Relaxed surfaces of AgCa7Cu6O12Cl4 (Amm2)

Miller indices refer to the conventional cell with roughly a = 5.4 Å, b = 5.4 Å, c = 27.8 Å. A slab's termination, or an adsorbate's site, needn't be the most stable one. Unless it was free, the lattice is the bulk crystal's, which may come from another functional.

A (001) slab (1 Ag, 7 Ca, 4 Cl, 6 Cu and 12 O atoms), relaxed in r2SCAN+rVV10 with the first 10 atoms held:
30
Lattice="5.3812 0 0 0 5.3812 0 0 0 26.8612" pbc="T T F"
Ag 0 0 11.881
Ca 2.691 2.691 11.868
Cu 2.691 0 13.435
Cu 0 2.691 13.435
O 1.38 1.38 13.55
O 4.001 1.38 13.55
O 1.38 4.001 13.55
O 4.001 4.001 13.55
Ca 0 0 14.962
Ca 2.691 2.691 15.068
Cl 2.691 0 7.479
Cl 0 2.691 7.48
Ca 2.691 2.691 8.633
Ca 0 0 8.785
O 1.382 1.382 10.194
O 4 1.382 10.194
O 1.382 3.999 10.194
O 4 3.999 10.194
Cu 2.691 0 10.342
Cu 0 2.691 10.342
Cu 2.691 0 16.606
Cu 0 2.691 16.605
O 1.345 1.345 16.681
O 4.036 1.345 16.681
O 1.345 4.036 16.681
O 4.036 4.036 16.681
Ca 0 0 18.179
Ca 2.691 2.691 18.214
Cl 2.691 0 19.433
Cl 0 2.691 19.432

A (113) slab (3 Ag, 21 Ca, 12 Cl, 18 Cu and 36 O atoms, net moment 1 μB), relaxed in r2SCAN+rVV10 with the first 32 atoms held:
90
Lattice="7.6102 0 0 1.9025 15.0369 0 0 0 25.5809" pbc="T T F"
O 3.854 13.715 11.03
O 7.561 13.715 11.03
Cl 1.903 4.768 11.472
Cl 5.708 4.76 11.469
O 5.708 9.902 11.466
Ca 3.805 0.083 11.607
O 1.902 9.863 11.562
Cu 3.805 10.038 11.578
Cu 7.61 10.039 11.578
Ca 1.903 15.022 11.566
O 1.902 1.568 12.215
O 5.709 1.568 12.217
Ca 1.903 7.724 12.685
Ca 5.708 7.87 12.745
Cu 3.805 12.887 12.747
Cu 7.61 12.887 12.747
O 5.708 13.012 12.745
Ca 3.805 3.02 12.812
Ca 7.61 2.986 12.797
O 1.903 12.975 12.836
O 3.753 9.16 13.275
O 7.662 9.16 13.274
Cu 1.903 0.768 13.944
Cu 5.708 0.764 13.943
Ca 1.903 10.715 13.912
Ag 5.708 10.727 13.917
O 3.806 0.846 13.977
O 7.609 0.846 13.975
Cl 3.805 5.961 14.018
Cl 7.61 5.964 14.02
O 3.756 12.271 14.551
O 7.659 12.271 14.551
O 5.732 0.19 7.634
O 5.723 10.764 7.62
O 1.92 10.871 7.59
Cl 1.88 4.212 7.663
Cu 3.893 11.005 7.83
Cu 7.554 11.024 7.838
Cl 5.707 6.334 7.908
Ca 4.035 1.467 8.101
Ca 7.39 1.568 8.051
Ag 1.957 12.769 8.421
O 1.907 1.221 8.496
O 5.7 3.161 8.662
Ca 5.712 9.07 9.232
Ca 3.994 4.609 9.336
O 5.713 14.418 9.307
Cu 7.601 14.395 9.254
O 1.898 14.644 9.296
Ca 7.413 4.635 9.355
Ca 1.909 9.467 9.4
Cu 3.822 14.604 9.373
O 3.93 10.535 9.7
O 7.495 10.534 9.7
Cu 1.897 2.038 10.304
Cu 5.712 2.295 10.392
O 3.793 2.383 10.367
O 7.626 2.427 10.363
Cl 3.696 7.36 10.379
Cl 7.711 7.363 10.398
Ca 5.692 12.205 10.356
O 1.891 8.372 15.016
Cl 2.004 3.348 15.094
Cl 5.627 3.346 15.102
O 5.699 8.284 15.143
Cu 7.606 8.497 15.092
Cu 3.8 8.784 15.149
Ca 5.69 13.491 15.159
Ca 1.917 13.656 15.172
O 1.889 0.166 15.742
O 5.727 0.178 15.748
Ca 5.923 6.092 16.121
Cu 3.852 11.183 16.112
Ca 3.804 1.414 16.21
O 1.901 11.466 16.18
Ca 7.621 1.573 16.287
Ca 1.763 6.387 16.273
O 5.741 11.379 16.31
Cu 7.602 11.452 16.28
O 7.562 7.638 16.763
O 3.753 9.453 16.972
Ca 5.936 9.234 17.389
Cu 7.62 14.447 17.519
Cu 3.799 14.47 17.527
O 5.707 14.565 17.491
O 1.907 14.666 17.548
Cl 7.671 4.386 17.55
Ag 1.793 9.734 17.572
Cl 3.957 6.368 17.876
O 7.617 10.605 17.909

A (111) slab (3 Ag, 21 Ca, 12 Cl, 18 Cu and 36 O atoms, net moment 0.7 μB), relaxed in r2SCAN+rVV10 with the first 30 atoms held:
90
Lattice="7.6102 0 0 -1.9026 14.0411 0 0 0 25.9692" pbc="T T F"
Cl 5.708 6.645 11.28
Cl 1.903 6.653 11.281
Ca 1.903 9.818 11.714
Ca 5.708 9.975 11.735
O 0.052 11.357 11.924
O 3.753 11.357 11.925
Ca 1.903 13.022 12.152
Ag 5.708 13.035 12.154
O 1.951 0.647 12.38
O 5.659 0.647 12.38
Ca 0 2.046 12.571
Ca 3.805 2.151 12.586
O 1.902 3.742 12.802
O 5.709 3.742 12.804
Ca 0 5.26 13.011
Ca 3.805 5.297 13.016
Cl 0 8.45 13.447
Cl 3.805 8.446 13.447
O 1.903 11.106 13.758
Cu 0 11.265 13.832
Cu 3.805 11.266 13.832
O 5.707 11.092 13.861
Cu 1.903 0.275 14.249
Cu 5.708 0.275 14.249
O 3.805 0.396 14.217
O 0 0.383 14.313
Cu 1.903 3.4 14.677
Cu 5.708 3.397 14.676
O -0.001 3.484 14.687
O 3.806 3.484 14.689
Cl 1.904 7.229 7.526
Cl 5.708 7.24 7.513
Ca 1.909 10.385 8.145
O -0.083 11.64 8.115
O 3.895 11.642 8.105
Ca 5.706 10.153 8.171
Ag 1.916 13.494 8.449
Ca 5.712 13.43 8.516
O 1.84 1.03 8.63
O 5.776 1.033 8.628
Ca 3.807 2.515 8.907
Ca 0 2.643 8.927
O 1.901 4.211 9.025
O 5.708 4.21 9.02
Ca 3.8 5.841 9.169
Ca 0.006 5.905 9.182
Cl 0.008 8.889 9.786
Cl 3.798 8.894 9.786
O 5.717 11.585 10.002
Cu -0.002 11.679 10.036
Cu 3.811 11.688 10.032
O 1.898 11.576 10.068
Cu 1.898 0.774 10.486
Cu 5.717 0.772 10.483
O 0.004 0.882 10.454
O 3.806 0.886 10.542
Cu 1.904 3.942 10.885
Cu 5.706 3.948 10.883
O 0.001 3.973 10.899
O 3.804 3.977 10.882
Cl 1.941 6.126 15.045
Cl 5.686 6.141 15.072
Ca 1.887 9.473 15.515
Ca 5.811 9.247 15.567
O -0.023 10.819 15.67
O 3.762 11.061 15.695
Ca 5.796 12.494 16.037
O 5.694 0.018 16.09
O 1.88 0.17 16.127
Ca 3.801 1.507 16.36
Ca 0.027 1.633 16.432
O 5.714 3.249 16.548
O 1.895 3.295 16.562
Ca 3.809 4.683 16.717
Ca 0.005 4.791 16.726
Ag 2.602 12.45 16.76
Cl 0.076 7.846 17.24
Cl 3.81 8.027 17.286
O 5.768 10.646 17.525
Cu 0.032 10.625 17.584
O 1.942 10.708 17.645
Cu 3.926 10.33 17.711
Cu 0.043 13.914 18.064
O 1.973 13.896 18.125
O -1.831 13.964 18.056
Cu 5.836 0.067 18.334
O 3.806 3.113 18.415
O 0.001 3.221 18.432
Cu 5.715 2.932 18.46
Cu 1.9 2.981 18.46

A (126) slab (5 Ag, 35 Ca, 20 Cl, 30 Cu and 60 O atoms, net moment 4.8 μB), relaxed in r2SCAN+rVV10 with the first 55 atoms held:
150
Lattice="12.0327 0 0 -3.6098 15.6734 0 0 0 25.7638" pbc="T T F"
Ag -1.203 7.936 11.069
Cu -2.407 13.223 11.101
Cl 0 2.951 11.193
Cl 9.626 0.556 11.306
O 2.993 9.673 11.344
O 8.978 9.701 11.289
Cu 8.423 6.028 11.434
Ca 7.22 11.319 11.469
O -0.601 13.02 11.675
O 5.414 13.021 11.673
Ca 6.016 4.086 11.782
Cu 4.813 9.315 11.784
Ca 3.61 14.658 11.846
O 4.162 5.609 11.876
O 10.211 5.579 11.934
Ca 2.407 7.37 12.131
Cu 1.203 12.665 12.167
Cl 3.61 2.393 12.259
O 6.633 9.161 12.33
O 0.648 9.133 12.385
Cl -2.407 15.668 12.37
Cu 0 5.473 12.502
Ca -1.203 10.67 12.488
O 3.008 12.467 12.741
O 9.025 12.466 12.743
Ca 9.626 3.392 12.777
O 1.822 5.07 12.915
Cu 8.423 8.761 12.852
Ca 7.22 14.137 12.931
O 7.871 5.04 12.973
Ag 6.016 6.827 13.205
Cu 4.813 12.115 13.237
Cl 7.22 1.842 13.329
O 4.165 8.593 13.426
Cl 1.203 15.121 13.442
O -1.82 8.564 13.48
Cu 3.61 4.92 13.57
Ca 2.407 10.21 13.605
O 0.601 11.913 13.809
O 6.619 11.912 13.811
Ca 1.203 2.978 13.918
Cu 0 8.206 13.92
O -0.651 4.5 14.012
Ca -1.203 13.549 13.982
O 5.398 4.47 14.07
Ca 9.626 6.261 14.267
Cu 8.423 11.557 14.303
Cl 10.83 1.285 14.395
O 7.868 8.024 14.521
O 1.82 8.053 14.466
Cl 4.813 14.559 14.506
Cu 7.22 4.364 14.638
Ca 6.016 9.562 14.624
O -1.805 11.359 14.877
O 4.212 11.358 14.879
Ca 3.457 6.509 7.79
O 1.909 8.156 7.815
O 7.954 7.808 7.882
O 1.029 13.971 7.892
Cl 10.777 2.052 8.02
Cl 1.293 4.729 8.014
Ca 0.016 9.556 8.013
Ag 3.265 9.692 8.121
O -1.678 11.266 8.136
O 4.384 11.383 8.109
Cu -0.034 15.388 8.066
Cu 9.599 7.634 8.445
Ca 8.605 12.864 8.351
Ca 7.087 5.823 8.575
O -0.619 7.465 8.626
O 6.833 14.582 8.554
Ca 8.721 0.48 8.748
Cl 4.814 4.156 8.743
Cu 6.015 11.01 8.661
Cl 2.433 1.367 8.78
O 5.293 7.353 8.81
Cu 2.535 14.082 8.878
O 1.666 10.78 9.187
O 7.805 10.929 9.166
Cu 1.173 7.214 9.323
Ca -0.044 12.479 9.31
O -1.836 14.099 9.543
Ca -1.088 5.117 9.627
Cu 9.632 10.413 9.62
O 4.272 14.208 9.578
Ca 0.021 0.162 9.713
O 9.036 6.396 9.702
O 2.959 6.698 9.943
Ca 7.076 8.587 9.888
Cl 8.302 3.471 9.985
Cu 6.064 13.707 9.99
Cl 6.018 0.947 10.06
O -0.6 10.261 10.229
O 5.458 10.264 10.325
Ca 3.598 11.758 10.329
Cu 4.769 6.607 10.401
Ca 2.4 4.521 10.623
O 1.756 13.576 10.606
Cu 1.201 9.876 10.75
O 7.812 13.56 10.667
O 0.61 6.148 10.828
O 6.585 6.25 10.765
Ca -0.007 15.285 10.898
Ca 4.82 2.291 14.905
O 9.034 3.934 14.971
Cu 3.622 7.649 15
Ca 2.424 13.004 15.02
O 3.117 3.909 15.094
Ag 1.141 5.771 15.233
Cu 0.029 11.005 15.363
O -0.603 7.456 15.529
Cl 2.338 0.884 15.597
O 5.409 7.485 15.604
Cu 10.74 3.835 15.704
Cl 8.448 14.024 15.838
Ca 9.649 9.006 15.918
O 1.882 10.846 15.862
O 7.793 10.914 15.924
O 0.423 3.209 16.129
O 6.562 3.49 16.126
Cu 7.229 7.152 16.146
Ca 5.941 12.443 16.092
Ca 8.285 1.956 16.194
Ca 4.93 5.233 16.376
O 9.131 6.762 16.539
Cu 3.631 10.473 16.469
Cu 2.091 3.652 16.705
O 3.123 6.874 16.708
Ca 1.216 8.433 16.752
Cl -0.003 13.486 16.839
Ca 11.654 1.289 16.938
O 5.439 10.143 16.939
O -0.425 10.256 17.011
Cu -1.154 6.538 17.141
Ca -2.274 11.752 17.122
O 10.043 2.992 17.157
Cl 5.501 1.039 17.494
Ag 8.279 4.809 17.497
Cu 7.215 10.057 17.518
Cl 3.506 13.044 17.614
O 6.463 6.43 17.658
Cl 5.92 15.549 17.709
Ca 4.765 8.12 17.796
Cu 4.334 2.756 17.944
O 3.353 4.301 17.924
Cu 2.035 5.74 17.858
O 2.881 9.612 17.932
O 0.462 6.613 18.018
O 8.878 9.93 18.024
Ca 1.394 11.32 18.019

A (122) slab (5 Ag, 35 Ca, 20 Cl, 30 Cu and 60 O atoms, net moment 1.2 μB), relaxed in r2SCAN+rVV10 with the first 56 atoms held:
150
Lattice="12.0327 0 0 -1.2033 14.1182 0 0 0 27.0004" pbc="T T F"
Ca 2.407 5.436 11.343
Ca 4.813 13.104 11.449
Cl 8.423 6.557 11.537
Cu 0 0.53 11.716
O 4.211 3.824 11.674
O 10.228 3.824 11.676
O 6.569 11.349 11.739
O 0.585 11.338 11.803
Cl 2.407 8.609 11.892
Ca 6.016 2.139 11.994
Ca 8.423 9.869 12.11
O 7.775 0.544 12.313
Cu 0 3.634 12.253
O 1.79 0.533 12.374
Cu 2.407 11.409 12.376
Ca 6.016 5.268 12.535
Ag 8.423 12.912 12.636
Cl 0 6.36 12.724
Cu 3.61 0.325 12.901
O 1.804 3.619 12.859
O 7.822 3.619 12.862
O 4.228 11.149 12.892
O 10.277 11.138 12.957
Cl 6.016 8.4 13.077
Ca 9.626 1.83 13.162
Ca 0 9.508 13.269
Cu 3.61 3.433 13.439
O 5.43 0.344 13.468
O 11.477 0.333 13.529
Cu 6.016 11.205 13.562
Ca 9.626 5.026 13.715
Ca 0 12.694 13.82
Cl 3.61 6.147 13.908
O 5.415 3.413 14.047
O 11.43 3.414 14.045
Cu 7.22 0.12 14.087
O 1.756 10.938 14.11
O 7.805 10.927 14.175
Cl 9.626 8.198 14.263
Ca 1.203 1.729 14.365
Ca 3.61 9.459 14.481
Cu 7.22 3.224 14.624
O 2.962 0.133 14.684
O 9.009 0.123 14.745
Cu 9.626 10.998 14.748
Ca 1.203 4.857 14.907
Ag 3.61 12.502 15.008
Cl 7.22 5.95 15.096
O 3.009 3.208 15.233
O 9.024 3.209 15.231
O -0.585 10.739 15.263
O 5.464 10.728 15.328
Cu 9.626 14.033 15.273
Cl 1.203 7.99 15.448
Ca 4.813 1.419 15.533
Ca 7.22 9.098 15.64
Cl 8.075 4.98 6.371
Cu 9.86 4.672 7.501
O 11.658 1.533 7.683
Cu 1.303 1.552 8.12
Ca 3.757 6.178 8.121
O 5.512 4.768 8.216
Ag 6.269 13.703 8.167
O 11.468 4.624 8.275
Cl 3.659 9.149 8.27
O 1.965 12.071 8.278
O 8.064 12.198 8.351
Ca 7.237 2.918 8.482
O 3.012 0.991 8.686
Cu 1.197 4.268 8.713
Ca 9.518 10.574 8.658
O 8.93 1.381 8.785
Cu 3.658 12.105 8.897
Ca 9.509 13.897 8.877
Ca 7.186 5.98 9.098
Cl 1.263 6.952 9.109
Cl 7.433 8.813 9.13
Ag 0.746 13.386 9.157
O 2.978 4.377 9.262
O 8.974 4.422 9.257
O -0.68 11.895 9.345
Cu 4.721 0.895 9.354
Ca 10.769 2.676 9.497
O 5.423 11.961 9.47
O 6.482 1.133 9.827
Cu 4.803 4.1 9.832
Ca 1.295 10.382 9.752
O 0.661 0.737 9.949
Cu 7.263 11.838 10.009
Ca 10.927 5.709 10.218
Cl 10.831 8.774 10.428
Cu 8.385 0.894 10.514
O 0.628 3.95 10.538
O 6.63 4.074 10.499
Cl 4.86 6.888 10.498
O 3.1 11.524 10.644
O 8.995 11.465 10.608
Ca 2.433 2.196 10.841
Ca 4.842 9.949 10.8
O 10.274 0.821 11.006
Cu 8.429 3.908 11.068
O 4.257 0.721 11.212
Cu 10.834 11.664 11.194
Cu 10.834 3.021 15.809
O -0.588 14.045 15.83
Cu 1.199 10.767 15.891
O 5.473 14.092 15.936
Ca 4.792 4.626 16.127
Ca 7.139 12.333 16.09
O 0.667 3.058 16.333
O 6.557 3.105 16.367
Cl 4.701 7.674 16.442
Cl 10.828 5.836 16.494
O 2.948 10.474 16.494
O 9.005 10.496 16.483
Cu 1.214 13.814 16.46
Ca 10.821 9.029 16.776
O 3.069 13.621 16.945
Ca 8.486 1.261 17.008
Cu 2.405 2.816 17.016
Cu 4.752 10.424 17.132
O 9.067 13.716 17.128
Ca 8.366 4.329 17.354
Ag -1.002 12.042 17.529
O 4.185 2.499 17.566
O 10.394 2.76 17.609
O 0.661 10.328 17.594
Cl 2.251 5.687 17.694
O 6.52 10.005 17.652
Cu 4.779 13.643 17.712
Ca 0.048 0.914 17.819
Ca 2.261 8.641 17.877
O 6.601 13.428 18.139
Cu 5.966 2.714 18.156
Cl 8.514 7.776 18.157
Ca 0.102 4.062 18.296
Cu 8.202 10.478 18.263
O 0.714 13.552 18.259
Ca 2.456 11.826 18.444
O 7.65 2.653 18.648
O 1.606 2.424 18.673
Cl 5.893 5.504 18.711
Cu 8.243 12.871 18.69
O 3.983 9.751 18.766
Ca 5.754 8.326 18.854
Ca 3.415 0.96 19.026
O 3.834 13.468 19.262
O 9.328 11.491 19.38
Cu 10.662 10.267 19.525
Cl -0.162 8.496 19.69

A (113) slab (3 Ag, 21 Ca, 12 Cl, 18 Cu and 36 O atoms, net moment 0.1 μB), relaxed in r2SCAN+rVV10 with the first 34 atoms held:
90
Lattice="7.6102 0 0 1.9025 15.0369 0 0 0 25.0499" pbc="T T F"
Cl 3.805 7.409 10.499
Cl 7.61 7.405 10.498
O 3.854 13.715 11.03
O 7.561 13.715 11.03
Cl 1.903 4.768 11.472
Cl 5.708 4.76 11.469
O 5.708 9.902 11.466
Ca 3.805 0.083 11.607
O 1.902 9.863 11.562
Cu 3.805 10.038 11.578
Cu 7.61 10.039 11.578
Ca 1.903 15.022 11.566
O 1.902 1.568 12.215
O 5.709 1.568 12.217
Ca 1.903 7.724 12.685
Ca 5.708 7.87 12.745
Cu 3.805 12.887 12.747
Cu 7.61 12.887 12.747
O 5.708 13.012 12.745
Ca 3.805 3.02 12.812
Ca 7.61 2.986 12.797
O 1.903 12.975 12.836
O 3.753 9.16 13.275
O 7.662 9.16 13.274
Cu 1.903 0.768 13.944
Cu 5.708 0.764 13.943
Ca 1.903 10.715 13.912
Ag 5.708 10.727 13.917
O 3.806 0.846 13.977
O 7.609 0.846 13.975
Cl 3.805 5.961 14.018
Cl 7.61 5.964 14.02
O 3.756 12.271 14.551
O 7.659 12.271 14.551
O 5.708 10.741 7.644
O 1.902 10.787 7.635
O 1.901 0.272 7.736
O 5.709 0.272 7.736
Cl 5.707 6.28 7.939
Cu 3.87 10.95 7.859
Cu 7.545 10.948 7.859
Cl 1.904 6.253 7.956
Ca 3.805 1.376 8.129
Ca 7.61 1.459 8.091
Ag 1.902 12.685 8.469
O 1.897 3.098 8.745
O 5.713 3.103 8.741
Ca 3.8 4.59 9.196
Ca 7.615 4.615 9.217
Ca 5.707 8.978 9.212
Cu 3.821 14.388 9.262
Cu 7.594 14.388 9.262
O 1.903 14.572 9.349
Ca 1.903 9.238 9.362
O 5.707 14.352 9.376
O 3.911 10.479 9.703
O 7.504 10.478 9.702
Ca 5.707 12.138 10.348
Cu 1.899 2.285 10.408
O 3.804 2.275 10.444
Cu 5.712 2.292 10.407
O 7.611 2.289 10.451
Cl 1.902 3.317 14.952
Cl 5.706 3.328 14.958
O 1.921 8.382 14.97
O 5.714 8.32 15.07
Cu 3.81 8.519 15.074
Cu 7.617 8.512 15.056
Ca 5.705 13.592 15.152
Ca 1.903 13.671 15.184
O 1.899 0.197 15.736
O 5.711 0.21 15.738
Ca 5.665 6.04 16.151
Ca 3.797 1.596 16.252
Ca 7.618 1.632 16.262
Cu 3.834 11.478 16.333
Cu 7.569 11.494 16.338
Ca 1.939 6.399 16.386
O 1.924 11.483 16.392
O 5.692 11.298 16.639
O 3.87 7.782 16.798
O 7.613 7.856 16.862
Ca 5.694 9.099 17.211
Ag 1.466 9.502 17.159
Cl 3.789 4.469 17.504
Cl 7.614 4.533 17.489
Cu 3.802 14.514 17.515
Cu 7.613 14.517 17.513
O 1.902 14.715 17.54
O 5.707 14.653 17.495

A (102) slab (3 Ag, 21 Ca, 12 Cl, 18 Cu and 36 O atoms, net moment 0.7 μB), relaxed in r2SCAN+rVV10 with the first 38 atoms held:
90
Lattice="5.3812 0 0 2.6906 14.9161 0 0 0 30.0764" pbc="T T F"
Ca 2.691 0.084 11.854
Ca 2.691 8.177 12.1
Cu 5.381 1.499 12.401
O 4.07 13.111 12.529
O 6.692 13.111 12.529
Cu 5.381 9.634 12.663
Ca 2.691 3.044 12.999
Ag 2.691 11.057 13.214
Cl 5.381 4.079 13.399
O 1.344 1.096 13.688
O 4.037 1.096 13.688
Cu 5.381 12.506 13.774
O 4.072 8.979 13.892
O 6.69 8.979 13.892
Cl 2.691 6.009 14.146
Ca 2.691 13.93 14.325
Ca 5.381 7.058 14.552
Cu 2.691 0.532 14.912
O 4.07 12.115 15.103
O 6.692 12.115 15.103
Cu 2.691 8.664 15.173
Ca 5.381 2.039 15.495
Ca 5.381 10.074 15.718
Cl 2.691 3.1 15.906
O 1.344 0.125 16.197
O 4.037 0.125 16.197
O 4.072 8.034 16.332
O 6.69 8.034 16.332
Cu 2.691 11.535 16.284
Cl 5.381 5.042 16.657
Ca 5.381 13.058 16.873
Ca 2.691 6.235 17.118
Cu 2.691 14.473 17.42
O 4.07 11.17 17.548
O 6.692 11.17 17.548
Cu 5.381 7.692 17.682
Ca 2.691 1.103 18.018
Ag 2.691 9.115 18.232
O 4.645 13.162 7.459
Cu 5.599 11.693 7.977
Cl 5.461 5.878 8.099
Ca 2.754 4.815 8.235
Ag 2.622 12.69 8.253
O 6.936 10.599 8.51
O 1.465 3.066 8.825
O 4.044 3.056 8.84
Cu 5.569 13.944 8.813
Cl 2.809 7.794 9.116
O 4.317 10.832 9.058
Ca 5.481 1.234 9.341
Ca 5.494 8.866 9.408
Cu 2.745 2.498 9.954
Cu 2.727 10.425 10.011
O 4.086 14.104 10.05
O 6.821 14.399 10.063
Ca 5.42 4.099 10.457
Ca 5.28 11.907 10.904
Cl 2.705 5.11 11.009
O 1.39 2.062 11.179
O 4.051 2.158 11.224
O 6.609 9.95 11.17
Cu 2.705 13.58 11.248
O 3.927 10.04 11.442
Cl 5.388 7 11.601
Cl 5.392 2.138 18.486
O 6.683 14.09 18.698
Cu 5.394 10.495 18.815
O 3.999 14.066 18.767
O 1.332 7.005 18.895
O 4.082 6.995 18.887
Cl 2.707 4.021 19.089
Ca 2.676 12.059 19.238
Ca 5.404 5.04 19.608
Cu 5.401 13.62 20.005
Cu 2.717 6.699 20.118
O 6.737 10.11 20.125
O 4.243 9.939 20.316
Ca 0.038 0.096 20.562
Ca 5.426 7.889 20.669
Cl 2.736 1.248 20.98
O 6.847 13.063 21.077
O 4.008 6.135 21.247
O 1.439 6.125 21.253
O 4.112 13.17 21.341
Cu 2.763 9.99 21.398
Ca 5.518 11.344 21.758
Ca 2.723 4.389 21.854
Cl 5.415 3.312 21.975
Cu 2.786 12.274 22.231
O 1.976 10.748 22.886

A (013) slab (3 Ag, 21 Ca, 12 Cl, 18 Cu and 36 O atoms, net moment 1.1 μB), relaxed in r2SCAN+rVV10 with the first 36 atoms held:
90
Lattice="5.3812 0 0 0 16.0837 0 0 0 28.9834" pbc="T T F"
Ca 2.691 1.273 11.793
Cu 2.691 6.698 11.755
O 1.38 3.244 12.164
O 4.001 3.244 12.164
Ag 0 5.38 12.52
Cu 0 16.041 12.556
Cl 0 10.508 12.656
O 1.382 7.538 12.866
O 3.999 7.538 12.866
Ca 2.691 9.538 13.219
Cu 2.691 4.036 13.3
Ca 2.691 14.611 13.386
O 1.345 0.56 13.763
O 4.036 0.56 13.763
Cl 0 13.659 13.938
Ca 0 2.715 14.067
Cu 0 8.05 14.082
O 1.38 4.629 14.551
O 4.001 4.629 14.551
Ca 2.691 6.741 14.841
Cu 2.691 1.311 14.881
Cl 2.691 11.861 14.981
O 1.382 8.852 15.13
O 3.999 8.852 15.13
Cu 0 5.386 15.627
Ca 0 10.751 15.625
Ca 0 15.993 15.694
O 1.345 1.909 16.088
O 4.036 1.909 16.088
Cl 2.691 15.002 16.27
Ca 2.691 3.973 16.447
Cu 2.691 9.399 16.41
O 1.38 5.944 16.819
O 4.001 5.944 16.819
Cu 0 2.658 17.21
Ag 0 8.08 17.175
Cl 4.457 11.757 6.724
O 1.05 1.17 7.616
Ag 5.293 2.913 7.947
Cu 0.073 13.126 8.029
Cl 0.014 7.924 8.058
O 1.328 4.634 8.466
O 4.119 4.602 8.461
Ca 2.707 6.547 8.469
Cu 2.487 1.507 8.619
Ca 2.805 11.97 8.874
O 1.378 13.672 9.196
O 4.115 13.783 9.262
Ca 0.055 16.045 9.391
Cu 0.022 5.38 9.474
O 4.021 1.792 9.672
O 1.36 1.843 10.082
Cl 2.702 9.346 10.093
Ca 2.69 3.996 10.226
Cu 2.716 14.612 10.217
O 1.393 6.215 10.426
O 4.004 6.197 10.425
Ca 5.38 8.02 10.938
Cu 5.356 2.628 11.005
Ca 0.028 13.342 11.17
O 1.337 15.256 11.396
O 4.013 15.29 11.429
Cl 2.713 12.253 11.712
Cl 0.03 13.284 17.201
O 1.356 10.285 17.499
O 3.995 10.291 17.549
Ca 2.718 12.204 17.728
Cu 2.663 6.807 17.926
Ca 2.697 1.303 18.071
O 1.38 3.225 18.438
O 4.031 3.194 18.439
Cu 0.028 10.88 18.708
Cl 0.018 0.092 18.82
Ca 0.049 5.5 18.755
O 4.028 7.369 19.04
O 1.458 7.572 19.417
Cu 2.726 3.998 19.522
Ca 2.755 9.54 19.483
O 1.426 11.721 19.662
O 4.075 11.89 19.693
Ca 0.132 13.529 20.045
Cu 5.261 8.161 20.215
Ca 0.046 2.887 20.406
O 4.052 4.725 20.511
O 1.438 4.752 20.524
Cl 2.709 1.434 20.869
Cu 2.776 12.363 20.897
Ca 2.83 6.552 20.999
O 3.903 8.632 21.243
Cl 1.757 13.695 22.226
